Relaxed structures from a DFT study of an O vacancy holding one H in amorphous Ga-Zn oxide (Ga:Zn = 2:1)

They can include metastable forms and reference structures, such as a clean host or a free molecule. Learned potentials proposed many of the starting structures, and made any amorphous part.

A periodic cell (Ga48HO95Zn24, charge +1), relaxed in r2SCAN:
168
Lattice="12.6909 0 0 0 12.6909 0 0 0 12.6909" pbc="T T T"
O 0.715 6.988 0.031
Ga 10.43 2.041 0.145
O 3.838 2.246 0.234
Ga 10.427 11.575 0.182
O 11.602 0.487 0.27
O 3.263 6.176 0.314
O 8.202 9.837 0.321
O 5.33 9.233 0.384
Ga 7.676 0.66 0.513
Ga 5.484 2.971 0.502
Ga 7.402 5.477 0.582
O 7.281 7.294 0.566
Ga 8.919 8.153 0.647
Zn 1.049 10.444 0.585
O 1.087 4.217 0.825
Ga 2.195 2.738 0.876
O 3.594 11.975 0.987
O 8.88 1.873 1.12
O 2.585 9.124 1.075
Ga 4.089 10.244 1.26
O 12.346 8.93 1.367
O 11.233 2.857 1.602
H 11.754 5.844 1.654
O 10.069 10.784 1.818
O 1.512 1.322 1.873
Ga 12.244 4.325 1.868
Ga 0.346 7.286 1.948
Zn 5.931 8.067 1.921
O 7.119 12.21 1.867
Ga 3.271 5.697 2.061
Ga 8.145 10.63 2.114
O 0.558 11.48 2.246
O 6.046 3.062 2.312
O 8.036 5.331 2.3
O 9.669 8.045 2.315
Ga 12.541 0.51 2.446
O 3.268 3.882 2.444
Ga 2.848 0.146 2.463
Ga 11.078 9.209 2.692
O 1.887 6.722 2.761
O 4.647 6.837 2.794
Zn 9.736 2.071 2.864
O 7.102 9.263 2.899
O 10.742 0.449 3.03
O 4.329 1.077 3.042
Zn 3.038 8.376 3.066
O 4.346 9.857 3.052
Zn 5.948 0.026 3.284
Ga 7.299 4.001 3.287
Ga 4.487 2.877 3.396
Zn 8.959 6.653 3.528
O 12.66 4.198 3.626
O 12.026 7.555 3.637
Ga 0.916 10.805 4.027
O 8.591 11.002 4.018
O 2.502 11.904 4.004
O 8.499 2.842 4.077
O 11.553 10.338 4.137
Ga 10.273 11.745 4.132
O 0.333 1.009 4.239
O 1.603 9.093 4.195
O 9.985 5.33 4.482
Zn 5.233 6.205 4.496
Zn 11.785 5.73 4.58
Ga 7.704 9.463 4.626
Ga 12.616 2.715 4.658
O 6.66 4.92 4.746
Zn 4.036 10.904 4.705
O 8.456 7.846 5.038
O 5.038 2.906 5.111
Ga 0.546 7.915 5.09
O 5.569 12.259 5.117
Ga 9.437 3.85 5.354
O 10.908 2.679 5.483
O 3.523 5.455 5.465
Zn 1.605 0.358 5.646
O 0.629 6.169 5.668
O 1.194 3.155 5.888
O 0.819 11.195 5.913
O 10.424 12.273 5.922
Ga 1.886 4.872 5.954
Zn 4.798 1.269 6.066
O 6.662 9.845 6.121
Ga 6.461 3.726 6.233
O 5.397 7.221 6.158
O 3.678 9.814 6.246
Zn 11.745 10.38 6.354
Ga 10.895 1.222 6.614
O 3.144 0.67 6.676
Ga 9.177 7.976 6.708
O 12.637 8.651 6.687
Ga 5.159 8.917 6.747
O 9.756 9.713 6.726
Ga 6.377 11.615 6.675
O 8.383 4.144 6.809
O 6.512 2.014 7.034
Ga 4.332 5.983 7.042
O 12.676 1.101 7.169
O 10.491 6.758 7.188
Zn 1.983 10.179 7.185
O 7.986 12.302 7.184
Ga 9.528 11.349 7.546
O 5.526 4.68 7.57
Ga 0.951 2.835 7.785
O 1.998 4.486 7.796
Ga 7.872 1.346 8.037
Zn 9.077 5.523 7.969
O 9.744 1.468 8.051
Ga 11.889 7.681 8.083
O 5.224 11.663 8.068
O 8.127 7.399 8.229
O 11.443 11.367 8.171
O 3.311 6.784 8.322
O 12.006 3.338 8.527
Zn 3.15 0.476 8.563
O 5.298 8.648 8.604
Ga 0.136 12.603 8.567
O 1.938 9.143 8.821
O 1.688 11.709 8.834
O 1.879 1.888 9.034
Ga 1.914 5.83 9.034
O 0.189 6.468 9.041
Ga 6.587 7.51 9.298
Ga 5.819 4.307 9.359
Ga 3.56 8.458 9.372
O 9.1 10.827 9.405
Zn 10.97 2.042 9.509
Zn 11.816 4.909 9.476
O 11.025 8.595 9.466
O 7.422 3.418 9.559
O 7.362 0.73 9.701
Zn 9.139 8.666 9.695
O 9.778 5.207 9.789
Ga 5.013 11.368 9.836
Zn 11.116 10.552 9.879
O 12.037 0.523 10.13
O 5.886 6.012 10.084
O 4.643 3.214 10.21
O 4.219 0.323 10.315
Ga 1.89 10.469 10.289
Zn 2.689 2.961 10.403
O 3.758 10.18 10.415
Zn 5.77 1.619 10.455
Ga 8.069 11.927 10.451
O 1.997 4.852 10.623
O 7.465 8.45 10.627
Ga 8.747 3.81 10.67
O 3.466 7.473 10.905
O 6.478 11.1 10.974
O 10.008 2.535 11.127
O 11.835 4.996 11.498
Ga 10.254 5.899 11.542
O 1.154 9.242 11.527
Ga 0.371 0.583 11.646
Zn 4.602 5.976 11.626
O 11.307 10.492 11.744
O 1.533 11.84 11.756
O 1.558 1.971 11.866
Ga 6.711 9.517 11.937
Zn 3.263 0.388 12.04
Ga 0.906 5.292 12.015
Zn 12 8.604 11.975
O 10.202 7.62 12.088
O 8.885 12.386 12.091
O 8.809 4.896 12.201
O 6.447 1.655 12.326
Ga 2.4 7.898 12.339
O 5.86 4.702 12.678

A periodic cell (Ga48HO95Zn24, charge +1), relaxed in HSE06:
168
Lattice="12.6909 0 0 0 12.6909 0 0 0 12.6909" pbc="T T T"
O 0.723 6.982 0.045
Ga 10.43 2.034 0.13
O 11.587 0.485 0.233
O 3.847 2.263 0.246
Ga 10.421 11.582 0.165
O 3.267 6.178 0.318
O 8.201 9.835 0.325
O 5.339 9.248 0.386
Ga 7.674 0.653 0.505
Ga 5.492 2.978 0.51
Ga 7.41 5.481 0.592
O 7.291 7.294 0.579
Zn 1.061 10.444 0.584
Ga 8.921 8.158 0.652
O 1.083 4.19 0.807
Ga 2.2 2.724 0.879
O 3.579 11.972 0.987
O 8.89 1.846 1.109
O 2.59 9.127 1.066
Ga 4.088 10.246 1.254
O 12.355 8.937 1.367
O 11.216 2.868 1.576
H 11.758 5.831 1.651
O 10.07 10.797 1.804
O 1.519 1.319 1.89
Ga 12.25 4.308 1.855
Ga 0.358 7.295 1.947
Zn 5.935 8.08 1.923
O 7.129 12.215 1.868
Ga 3.281 5.704 2.061
Ga 8.15 10.635 2.11
O 6.048 3.071 2.318
O 8.035 5.332 2.308
O 9.672 8.065 2.319
O 0.572 11.477 2.265
Ga 2.861 0.144 2.469
Ga 12.57 0.499 2.493
O 3.277 3.894 2.454
Ga 11.081 9.227 2.677
Zn 9.746 2.069 2.843
O 1.894 6.725 2.753
O 4.65 6.84 2.802
O 7.106 9.279 2.899
O 10.771 0.454 3.043
O 4.338 1.08 3.039
O 4.345 9.861 3.041
Zn 3.041 8.378 3.065
Zn 5.964 0.044 3.288
Ga 7.302 4.003 3.292
Ga 4.49 2.88 3.396
Zn 8.976 6.655 3.529
O 12.651 4.171 3.613
O 12.037 7.552 3.62
Ga 0.934 10.797 4.037
O 8.607 10.999 4.009
O 2.512 11.904 4.007
O 8.516 2.852 4.062
O 11.556 10.338 4.127
Ga 10.282 11.745 4.13
O 1.604 9.084 4.204
O 0.354 1.019 4.261
O 9.993 5.335 4.494
Zn 11.801 5.721 4.536
Zn 5.218 6.195 4.51
Ga 7.713 9.468 4.618
Ga 12.615 2.716 4.678
O 6.649 4.908 4.747
Zn 4.052 10.901 4.699
O 8.451 7.851 5.035
O 5.04 2.901 5.108
Ga 0.535 7.912 5.086
O 5.581 12.259 5.118
Ga 9.44 3.852 5.349
O 10.905 2.675 5.487
O 3.519 5.445 5.492
O 0.63 6.167 5.648
Zn 1.619 0.349 5.659
O 1.18 3.168 5.905
O 0.825 11.187 5.914
O 10.426 12.271 5.917
Ga 1.879 4.878 5.97
Zn 4.803 1.269 6.067
O 6.66 9.841 6.105
Ga 6.458 3.727 6.237
O 5.378 7.219 6.166
O 3.695 9.816 6.242
Zn 11.746 10.375 6.352
Ga 10.892 1.217 6.612
O 3.153 0.671 6.692
Ga 9.164 7.975 6.704
O 12.609 8.635 6.675
O 9.745 9.709 6.727
Ga 6.383 11.604 6.671
O 8.382 4.151 6.797
Ga 5.167 8.914 6.751
O 6.522 2.016 7.028
Ga 4.329 5.981 7.059
O 12.666 1.102 7.179
O 10.466 6.76 7.195
Zn 2.012 10.19 7.186
O 7.989 12.296 7.172
Ga 9.526 11.345 7.536
O 5.525 4.678 7.576
Ga 0.933 2.845 7.796
O 1.975 4.495 7.804
Ga 7.871 1.331 8.024
O 9.737 1.46 8.04
Zn 9.065 5.524 7.974
Ga 11.866 7.677 8.076
O 5.251 11.634 8.07
O 8.108 7.409 8.225
O 11.432 11.365 8.165
O 3.306 6.773 8.339
O 11.994 3.341 8.537
Zn 3.124 0.49 8.579
O 5.29 8.632 8.602
Ga 0.122 12.592 8.561
O 1.952 9.149 8.816
O 1.673 11.709 8.844
O 1.875 1.912 9.037
Ga 1.896 5.837 9.037
O 0.175 6.47 9.026
Ga 6.579 7.51 9.307
Ga 5.82 4.307 9.363
Ga 3.56 8.453 9.378
O 9.087 10.832 9.392
Zn 10.957 2.033 9.504
Zn 11.804 4.915 9.482
O 11.001 8.591 9.45
O 7.421 3.434 9.577
O 7.358 0.732 9.689
Zn 9.109 8.679 9.659
O 9.771 5.22 9.8
Ga 5.01 11.367 9.833
Zn 11.095 10.533 9.868
O 12.046 0.53 10.119
O 5.881 6.011 10.08
O 4.645 3.215 10.206
O 4.219 0.318 10.314
Ga 1.892 10.458 10.289
Zn 2.691 2.978 10.402
O 3.757 10.181 10.407
Ga 8.058 11.929 10.438
Zn 5.769 1.619 10.465
O 1.979 4.862 10.624
O 7.453 8.451 10.631
Ga 8.749 3.823 10.677
O 3.475 7.484 10.916
O 6.478 11.097 10.964
O 10.006 2.549 11.123
O 11.834 5.01 11.499
O 1.155 9.226 11.518
Ga 0.366 0.564 11.639
Ga 10.253 5.902 11.553
Zn 4.61 5.982 11.634
O 11.298 10.495 11.734
O 1.515 11.817 11.752
O 1.591 1.919 11.875
Ga 6.715 9.526 11.938
Zn 3.246 0.395 12.037
Ga 0.9 5.293 12.023
Zn 11.996 8.617 11.987
O 10.209 7.613 12.112
O 8.871 12.376 12.078
O 8.811 4.903 12.207
O 6.446 1.657 12.337
Ga 2.398 7.895 12.339
O 5.873 4.705 12.689

A periodic cell (Ga48HO95Zn24, net moment 1 μB), relaxed in r2SCAN:
168
Lattice="12.6909 0 0 0 12.6909 0 0 0 12.6909" pbc="T T T"
O 0.745 7.01 0.003
Ga 10.446 1.981 0.085
Ga 10.41 11.493 0.119
O 11.575 0.412 0.194
O 3.82 2.307 0.183
O 3.241 6.147 0.293
O 8.278 9.823 0.309
O 5.424 9.269 0.355
Ga 7.681 0.664 0.504
Ga 5.483 2.985 0.477
Ga 7.383 5.504 0.576
O 7.31 7.322 0.579
Zn 1.081 10.456 0.594
Ga 8.974 8.14 0.672
Ga 2.179 2.748 0.87
O 1.088 4.24 0.858
O 3.602 11.987 0.959
O 8.895 1.893 1.07
O 2.647 9.149 1.053
Ga 4.157 10.267 1.205
O 12.405 8.94 1.39
O 11.352 2.678 1.589
Ga 12.175 4.294 1.817
H 11.975 5.988 1.805
O 10.106 10.77 1.807
O 1.533 1.333 1.878
Zn 5.971 8.107 1.917
O 7.155 12.212 1.871
Ga 0.394 7.286 1.984
Ga 3.309 5.718 2.055
Ga 8.19 10.633 2.113
O 0.593 11.517 2.247
O 6.051 3.074 2.284
O 8.026 5.368 2.297
O 9.721 8.033 2.34
Ga 2.854 0.136 2.45
Ga 12.543 0.551 2.438
O 3.284 3.905 2.453
Ga 11.124 9.213 2.712
Zn 9.74 2.028 2.816
O 1.965 6.783 2.776
O 4.701 6.849 2.765
O 7.158 9.271 2.91
O 10.752 0.431 3.034
O 4.348 1.078 2.989
Zn 3.08 8.434 3.046
O 4.394 9.904 3.016
Zn 5.958 0.021 3.272
Ga 7.298 4.015 3.257
Ga 4.498 2.873 3.374
O 12.585 4.221 3.588
Zn 8.94 6.677 3.561
O 12.056 7.623 3.701
O 8.504 2.832 4.001
Ga 0.932 10.835 4.035
O 8.625 11.02 4.019
O 2.522 11.926 4.012
O 11.588 10.366 4.147
O 0.342 1.04 4.238
O 1.652 9.132 4.207
Ga 10.301 11.756 4.165
O 9.991 5.322 4.438
Zn 5.242 6.233 4.49
Ga 12.614 2.75 4.639
Zn 11.779 5.785 4.59
Ga 7.757 9.48 4.648
O 6.648 4.917 4.722
Zn 4.052 10.914 4.699
O 5.044 2.884 5.09
O 8.461 7.85 5.068
Ga 0.605 7.942 5.107
O 5.564 12.28 5.106
Ga 9.446 3.825 5.277
O 10.911 2.678 5.463
O 3.552 5.458 5.469
O 0.665 6.179 5.647
Zn 1.588 0.387 5.665
O 1.16 3.185 5.901
O 0.827 11.216 5.923
O 10.452 12.3 5.946
Ga 1.912 4.878 5.959
Zn 4.789 1.273 6.09
O 5.393 7.256 6.144
O 6.679 9.879 6.114
Ga 6.447 3.719 6.208
O 3.701 9.829 6.245
Zn 11.753 10.355 6.366
Ga 10.899 1.257 6.632
O 3.135 0.674 6.688
O 8.375 4.058 6.724
O 12.684 8.653 6.708
O 9.728 9.743 6.669
Ga 6.392 11.652 6.664
Ga 9.171 7.998 6.771
Ga 5.19 8.948 6.761
Ga 4.362 6.003 7.047
O 6.466 2.035 7.069
O 10.513 6.748 7.098
O 7.993 12.387 7.096
O 12.663 1.116 7.227
Zn 2.006 10.204 7.186
Ga 9.51 11.38 7.514
O 5.557 4.696 7.555
Ga 0.935 2.874 7.827
O 2.059 4.482 7.787
Zn 9.06 5.449 7.838
Ga 7.875 1.391 8.031
Ga 11.907 7.618 8.041
O 9.745 1.526 8.054
O 8.087 7.234 8.129
O 5.241 11.656 8.058
O 11.458 11.247 8.178
O 3.34 6.8 8.329
Zn 3.115 0.496 8.58
O 12.016 3.448 8.564
O 5.35 8.671 8.62
Ga 0.061 12.52 8.568
O 1.984 9.162 8.816
O 1.675 11.731 8.843
Ga 1.945 5.82 9.023
O 0.233 6.444 9.012
O 1.923 1.955 9.051
Ga 5.896 4.333 9.344
Ga 6.666 7.53 9.277
O 9.1 11.025 9.317
Ga 3.602 8.474 9.376
Zn 10.998 2.104 9.497
O 7.523 3.498 9.545
O 10.983 8.386 9.469
Zn 11.699 5.026 9.556
O 7.322 0.768 9.683
O 9.727 5.416 9.69
Zn 10.848 10.289 9.808
Ga 5.037 11.369 9.829
O 12.032 0.567 10.1
O 5.893 6.04 10.059
O 4.707 3.249 10.207
Zn 9.436 7.462 10.17
O 4.226 0.324 10.312
Ga 1.899 10.479 10.28
Zn 2.751 2.987 10.418
O 3.77 10.203 10.419
Ga 8.062 11.973 10.423
Zn 5.763 1.634 10.45
Ga 8.858 4.011 10.623
O 2.105 4.883 10.631
O 7.637 8.309 10.639
O 3.517 7.511 10.922
O 6.527 11.026 10.917
O 10.065 2.658 11.114
O 11.928 4.969 11.507
O 1.178 9.263 11.53
Ga 0.363 0.583 11.609
Zn 4.586 5.958 11.581
O 11.22 10.358 11.682
O 1.529 11.849 11.748
O 1.542 1.974 11.869
Ga 6.83 9.441 11.879
Zn 3.246 0.405 12.023
Ga 1.009 5.301 12.026
Zn 12.04 8.555 11.984
O 8.879 12.391 12.078
O 10.25 7.406 12.184
O 6.405 1.617 12.341
O 8.816 4.898 12.251
Ga 2.419 7.925 12.326
Ga 10.561 5.566 12.582
O 5.851 4.722 12.668

A periodic cell (Ga48HO95Zn24, net moment 1 μB), relaxed in HSE06:
168
Lattice="12.6909 0 0 0 12.6909 0 0 0 12.6909" pbc="T T T"
O 0.751 7.002 0.014
Ga 10.444 1.985 0.071
Ga 10.401 11.504 0.105
O 11.554 0.416 0.155
O 3.828 2.322 0.197
O 3.256 6.162 0.3
O 8.273 9.821 0.314
O 5.429 9.283 0.353
Ga 7.678 0.659 0.497
Ga 5.488 2.992 0.487
Ga 7.392 5.505 0.589
O 7.315 7.319 0.594
Zn 1.092 10.452 0.592
Ga 8.97 8.144 0.679
O 1.091 4.214 0.837
Ga 2.18 2.729 0.864
O 2.65 9.152 1.043
O 3.589 11.985 0.959
O 8.902 1.869 1.06
Ga 4.155 10.269 1.199
O 12.408 8.941 1.385
O 11.332 2.701 1.562
Ga 12.194 4.282 1.81
H 11.982 5.977 1.814
O 10.105 10.781 1.794
O 1.538 1.331 1.896
Zn 5.971 8.121 1.92
O 7.164 12.218 1.873
Ga 0.402 7.29 1.979
Ga 3.319 5.727 2.056
Ga 8.194 10.639 2.111
O 6.053 3.081 2.29
O 8.027 5.366 2.306
O 9.726 8.047 2.34
O 0.603 11.509 2.266
Ga 2.869 0.138 2.456
Ga 12.576 0.533 2.491
O 3.296 3.921 2.465
Ga 11.129 9.224 2.701
Zn 9.755 2.029 2.795
O 1.969 6.786 2.765
O 4.701 6.858 2.777
O 7.163 9.285 2.909
O 10.783 0.438 3.047
O 4.356 1.085 2.989
Zn 3.082 8.435 3.044
O 4.394 9.908 3.003
Zn 5.973 0.043 3.278
Ga 7.303 4.014 3.264
Ga 4.501 2.88 3.376
O 12.583 4.194 3.58
Zn 8.958 6.678 3.566
O 12.066 7.625 3.685
O 8.523 2.84 3.988
Ga 0.95 10.824 4.044
O 8.639 11.018 4.013
O 2.532 11.925 4.012
O 11.591 10.365 4.138
O 1.656 9.123 4.217
Ga 10.309 11.755 4.16
O 0.365 1.049 4.262
O 10.002 5.323 4.45
Zn 11.798 5.777 4.544
Zn 5.228 6.22 4.502
Ga 7.767 9.483 4.64
Ga 12.615 2.749 4.661
O 6.639 4.905 4.721
Zn 4.067 10.911 4.692
O 5.048 2.881 5.087
Ga 0.595 7.939 5.104
O 8.461 7.856 5.067
O 5.575 12.278 5.106
Ga 9.45 3.826 5.274
O 10.91 2.672 5.467
O 3.548 5.446 5.494
O 0.668 6.177 5.627
Zn 1.604 0.375 5.678
O 1.149 3.196 5.919
O 0.834 11.206 5.923
O 10.452 12.297 5.939
Ga 1.905 4.883 5.974
Zn 4.796 1.273 6.09
O 6.676 9.873 6.097
Ga 6.447 3.719 6.212
O 5.374 7.251 6.152
O 3.719 9.832 6.241
Zn 11.753 10.351 6.366
Ga 10.897 1.249 6.629
O 3.144 0.678 6.703
O 8.375 4.066 6.712
O 12.663 8.64 6.699
O 9.72 9.741 6.67
Ga 6.395 11.638 6.658
Ga 9.158 8.001 6.771
Ga 5.197 8.942 6.763
O 6.479 2.034 7.061
Ga 4.359 5.998 7.061
O 10.492 6.754 7.108
O 7.994 12.375 7.084
O 12.653 1.115 7.234
Zn 2.031 10.208 7.185
Ga 9.509 11.376 7.507
O 5.555 4.692 7.56
Ga 0.916 2.883 7.837
O 2.033 4.492 7.798
Zn 9.046 5.457 7.84
Ga 7.872 1.368 8.016
O 9.737 1.516 8.04
Ga 11.887 7.617 8.036
O 8.068 7.242 8.123
O 5.266 11.636 8.059
O 11.45 11.248 8.171
O 3.334 6.79 8.341
Zn 3.09 0.506 8.593
O 12.001 3.446 8.572
O 5.343 8.659 8.616
Ga 0.053 12.513 8.563
O 1.996 9.164 8.809
O 1.663 11.728 8.851
Ga 1.929 5.829 9.027
O 0.218 6.447 9.001
O 1.915 1.975 9.052
Ga 5.896 4.338 9.35
Ga 6.662 7.534 9.281
O 9.094 11.04 9.307
Ga 3.603 8.468 9.379
Zn 10.982 2.092 9.491
O 10.968 8.387 9.459
O 7.517 3.517 9.567
Zn 11.69 5.028 9.559
O 7.319 0.771 9.673
O 9.717 5.423 9.694
Zn 10.828 10.285 9.801
Ga 5.033 11.368 9.824
O 12.042 0.573 10.089
O 5.887 6.045 10.054
O 4.709 3.251 10.201
Zn 9.432 7.461 10.178
O 4.226 0.318 10.311
Ga 1.899 10.466 10.278
Zn 2.755 3.006 10.408
O 3.767 10.203 10.409
Ga 8.051 11.976 10.411
Zn 5.761 1.634 10.46
Ga 8.856 4.023 10.631
O 2.084 4.891 10.632
O 7.625 8.307 10.646
O 3.518 7.517 10.927
O 6.525 11.022 10.903
O 10.061 2.669 11.108
O 11.92 4.979 11.512
O 1.179 9.244 11.52
Ga 0.354 0.561 11.604
Zn 4.601 5.975 11.592
O 11.207 10.364 11.676
O 1.509 11.823 11.745
O 1.573 1.917 11.876
Ga 6.832 9.452 11.879
Zn 3.228 0.404 12.018
Ga 0.994 5.301 12.028
Zn 12.036 8.57 11.99
O 8.859 12.379 12.068
O 10.243 7.414 12.192
O 8.819 4.905 12.257
Ga 2.418 7.918 12.328
O 6.405 1.623 12.351
Ga 10.556 5.578 12.584
O 5.865 4.725 12.679

A periodic cell (Ga48HO95Zn24, charge -1), relaxed in r2SCAN:
168
Lattice="12.6909 0 0 0 12.6909 0 0 0 12.6909" pbc="T T T"
Ga 10.601 5.384 0.022
O 11.534 0.285 0.069
Ga 10.481 1.87 0.083
O 3.798 2.398 0.145
Ga 10.372 11.403 0.097
O 3.312 6.218 0.321
O 5.452 9.296 0.349
O 8.316 9.811 0.3
Ga 7.684 0.68 0.51
Ga 5.473 3.018 0.471
Ga 7.398 5.524 0.544
O 7.325 7.346 0.553
Zn 1.059 10.459 0.609
Ga 9.018 8.12 0.681
O 1.011 4.232 0.817
Ga 2.147 2.788 0.859
O 3.623 12.031 0.943
O 2.665 9.196 1.022
O 8.924 1.905 1.062
Ga 4.175 10.306 1.174
O 12.444 8.964 1.411
O 11.545 2.346 1.607
Ga 11.965 4.199 1.676
O 10.11 10.75 1.815
O 1.58 1.38 1.897
Zn 5.981 8.113 1.896
O 7.178 12.224 1.882
H 12.065 6.119 1.966
Ga 0.407 7.27 1.953
Ga 3.334 5.774 2.074
Ga 8.209 10.63 2.119
O 0.579 11.602 2.241
O 6.05 3.112 2.272
O 8.024 5.405 2.276
Ga 2.858 0.162 2.443
Ga 12.509 0.671 2.416
O 9.715 8.062 2.367
O 3.287 3.959 2.469
Ga 11.156 9.205 2.747
Zn 9.705 1.948 2.838
O 2.005 6.872 2.775
O 4.75 6.87 2.774
O 7.139 9.296 2.902
O 4.367 1.103 2.974
Zn 3.059 8.523 3.031
O 4.387 9.971 2.999
O 10.715 0.39 3.078
Ga 7.303 4.053 3.239
Zn 5.955 0.023 3.27
Ga 4.497 2.901 3.364
O 12.447 4.198 3.464
Zn 8.938 6.702 3.565
O 12.017 7.735 3.789
O 8.517 2.871 3.972
Ga 0.908 10.901 4.026
O 8.611 11.025 4.038
O 2.519 11.972 4.016
O 0.319 1.087 4.23
O 1.651 9.203 4.228
O 11.595 10.404 4.173
Ga 10.285 11.751 4.216
Zn 11.805 5.83 4.41
O 9.986 5.383 4.476
Zn 5.26 6.258 4.495
Ga 12.588 2.803 4.599
Ga 7.728 9.494 4.644
O 6.662 4.935 4.717
Zn 4.033 10.943 4.705
O 5.067 2.895 5.075
O 8.437 7.873 5.064
Ga 0.609 7.989 5.12
O 5.562 12.3 5.111
Ga 9.457 3.861 5.259
O 10.902 2.702 5.466
O 3.571 5.46 5.468
Zn 1.574 0.435 5.647
O 0.673 6.196 5.56
O 1.138 3.234 5.862
Ga 1.911 4.917 5.942
O 0.825 11.258 5.934
O 10.437 12.329 5.987
Zn 4.786 1.296 6.083
O 5.388 7.274 6.148
O 6.672 9.904 6.123
Ga 6.461 3.725 6.197
O 3.71 9.849 6.248
Zn 11.762 10.353 6.364
Ga 10.9 1.298 6.645
O 3.124 0.715 6.678
O 8.376 4.05 6.709
O 0.027 8.676 6.744
O 9.732 9.759 6.675
Ga 6.383 11.677 6.676
Ga 9.162 8.016 6.759
Ga 5.195 8.963 6.772
Ga 4.376 6.004 7.045
O 6.464 2.043 7.074
O 10.503 6.776 7.102
O 7.984 12.404 7.121
O 12.675 1.129 7.209
Zn 2.004 10.217 7.176
O 5.577 4.702 7.549
Ga 9.513 11.401 7.518
Ga 0.948 2.887 7.8
O 2.07 4.495 7.764
Zn 9.034 5.474 7.805
O 8.023 7.217 8.031
Ga 11.901 7.625 8.038
Ga 7.873 1.42 8.055
O 9.745 1.546 8.073
O 5.223 11.681 8.067
O 11.475 11.222 8.183
O 3.359 6.799 8.331
O 12.017 3.448 8.522
Ga 0.074 12.506 8.527
Zn 3.122 0.507 8.573
O 5.371 8.683 8.629
O 2.012 9.171 8.804
O 1.693 11.739 8.839
O 1.947 1.988 9.033
Ga 1.961 5.818 9.021
O 0.252 6.437 8.954
Ga 5.925 4.334 9.338
Ga 6.702 7.532 9.263
O 9.117 11.046 9.319
Ga 3.622 8.481 9.373
Zn 11.024 2.123 9.504
O 7.539 3.465 9.541
Zn 11.682 5.043 9.485
O 10.983 8.339 9.496
O 9.698 5.399 9.646
O 7.31 0.763 9.695
Zn 10.841 10.243 9.793
Ga 5.037 11.375 9.841
O 12.058 0.575 10.048
O 5.924 6.043 10.05
O 4.723 3.257 10.189
O 4.225 0.331 10.323
Zn 9.51 7.365 10.305
Ga 1.904 10.471 10.279
Zn 2.764 2.999 10.426
O 3.776 10.206 10.429
Ga 8.057 11.968 10.423
Zn 5.759 1.639 10.465
Ga 8.88 3.994 10.619
O 2.113 4.892 10.637
O 7.693 8.29 10.623
O 3.54 7.516 10.911
O 6.538 10.991 10.898
O 10.096 2.643 11.138
O 11.892 5.034 11.401
O 1.181 9.252 11.512
Ga 0.353 0.538 11.575
Zn 4.607 5.976 11.579
O 11.161 10.243 11.675
O 1.525 11.82 11.74
O 1.547 1.918 11.862
Ga 6.869 9.41 11.874
Zn 3.209 0.438 12.019
Ga 0.934 5.288 11.985
Zn 12.063 8.486 11.989
O 8.856 12.378 12.085
O 8.809 4.9 12.22
O 10.28 7.289 12.266
Ga 2.442 7.928 12.32
O 6.396 1.629 12.363
O 5.867 4.74 12.643
O 0.783 7.011 12.653
